Relaxed structures from a DFT study of these cases:
- Pt (Fm-3m)
- pseudomorphic Pt on Ta(110)

They can include metastable forms and reference structures, such as a clean host or a free molecule. Learned potentials proposed many of the starting structures, and made any amorphous part.

Whole layers (PtTa8), relaxed in r2SCAN+rVV10 with the first 2 atoms held:
9
Lattice="2.8529 0 0 1.9019 2.6897 0 0 0 38.3" pbc="T T F"
Ta 0 0 2
Ta 0.951 1.345 4.329
Ta 1.904 2.689 6.642
Ta 0.952 1.346 8.976
Ta 0.001 0.002 11.305
Ta 0.958 1.343 13.641
Ta 1.927 2.676 15.962
Ta 0.988 1.323 18.273
Pt 2.309 2.406 20.319

Whole layers (PtTa8), relaxed in r2SCAN+rVV10 with the first 2 atoms held:
9
Lattice="2.8529 0 0 1.9019 2.6897 0 0 0 38.3" pbc="T T F"
Ta 0 0 2
Ta 0.951 1.345 4.329
Ta 0 0 6.642
Ta 0.954 1.343 8.976
Ta 1.907 2.687 11.305
Ta 0.953 1.344 13.641
Ta 2.84 0.009 15.963
Ta 3.782 1.361 18.274
Pt 2.464 0.276 20.32

Whole layers (PtTa8), relaxed in PBEsol with the first 2 atoms held:
9
Lattice="2.8418 0 0 1.8946 2.6793 0 0 0 38.1522" pbc="T T F"
Ta 0 0 1.992
Ta 0.947 1.34 4.313
Ta 1.896 2.678 6.615
Ta 0.949 1.339 8.936
Ta 0.002 0 11.254
Ta 0.954 1.337 13.58
Ta 1.914 2.668 15.889
Ta 0.97 1.327 18.197
Pt 2.3 2.396 20.241

Whole layers (PtTa8), relaxed in rev-vdW-DF2 with the first 2 atoms held:
9
Lattice="2.8583 0 0 1.9055 2.6948 0 0 0 38.3732" pbc="T T F"
Ta 0 0 2.004
Ta 0.953 1.347 4.338
Ta 1.906 2.694 6.654
Ta 0.953 1.347 8.988
Ta 2.857 0.001 11.32
Ta 0.956 1.346 13.66
Ta 1.922 2.684 15.983
Ta 0.971 1.335 18.303
Pt 2.314 2.406 20.365

Whole layers (PtTa8), relaxed in RPBE with the first 2 atoms held:
9
Lattice="2.8918 0 0 1.9279 2.7264 0 0 0 38.8232" pbc="T T F"
Ta 0 0 2.027
Ta 0.964 1.363 4.388
Ta 1.928 2.726 6.734
Ta 3.856 1.363 9.098
Ta 2.891 0.001 11.461
Ta 0.967 1.362 13.828
Ta 1.943 2.716 16.185
Ta 0.984 1.35 18.524
Pt 2.333 2.441 20.597

Whole layers (Pt2Ta8), relaxed in r2SCAN+rVV10 with the first 2 atoms held:
10
Lattice="2.8529 0 0 1.9019 2.6897 0 0 0 38.3" pbc="T T F"
Ta 0 0 2
Ta 0.951 1.345 4.329
Ta 2.852 0.001 6.643
Ta 0.951 1.345 8.975
Ta 1.904 2.689 11.308
Ta 3.804 1.345 13.641
Ta 2.843 0.008 15.97
Ta 3.779 1.362 18.257
Pt 2.727 0.089 20.316
Pt 1.324 1.079 22.467

Whole layers (Pt2Ta8), relaxed in r2SCAN+rVV10 with the first 2 atoms held:
10
Lattice="2.8529 0 0 1.9019 2.6897 0 0 0 38.3" pbc="T T F"
Ta 0 0 2
Ta 0.951 1.345 4.329
Ta 1.904 2.688 6.643
Ta 0.954 1.343 8.975
Ta 1.905 2.688 11.308
Ta 0.957 1.341 13.641
Ta 1.918 2.678 15.971
Ta 0.982 1.323 18.257
Pt 2.031 2.599 20.316
Pt 3.434 1.609 22.468

Whole layers (Pt2Ta8), relaxed in PBEsol with the first 2 atoms held:
10
Lattice="2.8418 0 0 1.8946 2.6793 0 0 0 38.1522" pbc="T T F"
Ta 0 0 1.992
Ta 0.947 1.34 4.313
Ta 2.841 0.001 6.616
Ta 3.788 1.341 8.936
Ta 2.842 0.001 11.257
Ta 3.787 1.343 13.581
Ta 2.831 0.01 15.896
Ta 3.765 1.358 18.182
Pt 2.677 0.118 20.247
Pt 1.264 1.116 22.386

Whole layers (Pt2Ta8), relaxed in rev-vdW-DF2 with the first 2 atoms held:
10
Lattice="2.8583 0 0 1.9055 2.6948 0 0 0 38.3732" pbc="T T F"
Ta 0 0 2.004
Ta 0.953 1.347 4.338
Ta 2.856 0.002 6.654
Ta 3.809 1.349 8.988
Ta 2.857 0 11.322
Ta 3.806 1.351 13.66
Ta 2.838 0.015 15.987
Ta 3.765 1.381 18.286
Pt 2.627 0.164 20.366
Pt 1.202 1.17 22.543

Whole layers (Pt2Ta8), relaxed in RPBE with the first 2 atoms held:
10
Lattice="2.8918 0 0 1.9279 2.7264 0 0 0 38.8232" pbc="T T F"
Ta 0 0 2.027
Ta 0.964 1.363 4.388
Ta 2.891 0.001 6.734
Ta 0.964 1.363 9.097
Ta 1.93 2.725 11.461
Ta 0.964 1.363 13.826
Ta 2.88 0.009 16.186
Ta 3.821 1.388 18.507
Pt 2.711 0.128 20.595
Pt 1.288 1.132 22.796

Whole layers (Pt3Ta8, net moment 0.5 μB), relaxed in r2SCAN+rVV10 with the first 2 atoms held:
11
Lattice="2.8529 0 0 1.9019 2.6897 0 0 0 38.3" pbc="T T F"
Ta 0 0 2
Ta 0.951 1.345 4.329
Ta 1.903 2.689 6.643
Ta 0.954 1.343 8.976
Ta 1.911 2.684 11.308
Ta 0.961 1.339 13.64
Ta 2.843 0.009 15.965
Ta 3.76 1.377 18.26
Pt 2.601 0.179 20.351
Pt 1.238 1.145 22.497
Pt 2.615 2.189 24.548

Whole layers (Pt3Ta8), relaxed in PBEsol with the first 2 atoms held:
11
Lattice="2.8418 0 0 1.8946 2.6793 0 0 0 38.1522" pbc="T T F"
Ta 0 0 1.992
Ta 0.947 1.34 4.313
Ta 0 0 6.616
Ta 0.949 1.338 8.937
Ta 1.901 2.675 11.255
Ta 0.953 1.335 13.579
Ta 2.829 0.009 15.891
Ta 3.747 1.369 18.185
Pt 2.548 0.207 20.281
Pt 1.178 1.177 22.419
Pt 2.565 2.206 24.47

Whole layers (Pt3Ta8), relaxed in rev-vdW-DF2 with the first 2 atoms held:
11
Lattice="2.8583 0 0 1.9055 2.6948 0 0 0 38.3732" pbc="T T F"
Ta 0 0 2.004
Ta 0.953 1.347 4.338
Ta 1.91 2.692 6.654
Ta 0.964 1.339 8.988
Ta 1.927 2.679 11.322
Ta 0.979 1.329 13.659
Ta 1.916 2.687 15.984
Ta 3.795 1.358 18.29
Pt 2.581 0.194 20.399
Pt 1.207 1.167 22.569
Pt 2.608 2.199 24.655

Whole layers (Pt3Ta8), relaxed in RPBE with the first 2 atoms held:
11
Lattice="2.8918 0 0 1.9279 2.7264 0 0 0 38.8232" pbc="T T F"
Ta 0 0 2.027
Ta 0.964 1.363 4.388
Ta 1.928 2.726 6.733
Ta 0.967 1.361 9.097
Ta 1.936 2.721 11.461
Ta 0.974 1.357 13.824
Ta 2.88 0.009 16.182
Ta 3.806 1.4 18.51
Pt 2.586 0.217 20.629
Pt 1.203 1.196 22.824
Pt 2.618 2.241 24.926

Whole layers (PtTa8), relaxed in r2SCAN+rVV10 with the first 2 atoms held:
9
Lattice="2.8529 0 0 1.9019 2.6897 0 0 0 38.3" pbc="T T F"
Ta 0 0 2
Ta 0.951 1.345 4.329
Ta 1.905 2.688 6.643
Ta 0.957 1.342 8.978
Ta 1.909 2.687 11.313
Ta 3.802 1.349 13.639
Ta 2.834 0.017 15.923
Pt 3.615 1.483 18.097
Ta 1.976 2.642 20.23

Whole layers (PtTa8), relaxed in PBEsol with the first 2 atoms held:
9
Lattice="2.8418 0 0 1.8946 2.6793 0 0 0 38.1522" pbc="T T F"
Ta 0 0 1.992
Ta 0.947 1.34 4.313
Ta 1.897 2.677 6.616
Ta 0.952 1.336 8.939
Ta 1.898 2.677 11.261
Ta 3.782 1.346 13.577
Ta 2.819 0.018 15.859
Pt 3.55 1.511 18.032
Ta 1.982 2.619 20.166

Whole layers (PtTa8), relaxed in rev-vdW-DF2 with the first 2 atoms held:
9
Lattice="2.8583 0 0 1.9055 2.6948 0 0 0 38.3732" pbc="T T F"
Ta 0 0 2.004
Ta 0.953 1.347 4.338
Ta 1.909 2.692 6.654
Ta 0.96 1.343 8.991
Ta 1.911 2.691 11.327
Ta 3.806 1.352 13.656
Ta 2.837 0.016 15.95
Pt 3.564 1.524 18.141
Ta 1.996 2.632 20.295

Whole layers (PtTa8), relaxed in RPBE with the first 2 atoms held:
9
Lattice="2.8918 0 0 1.9279 2.7264 0 0 0 38.8232" pbc="T T F"
Ta 0 0 2.027
Ta 0.964 1.363 4.388
Ta 1.93 2.725 6.733
Ta 0.967 1.361 9.098
Ta 1.931 2.725 11.464
Ta 3.848 1.369 13.823
Ta 2.867 0.018 16.137
Pt 3.613 1.536 18.348
Ta 2.002 2.675 20.511
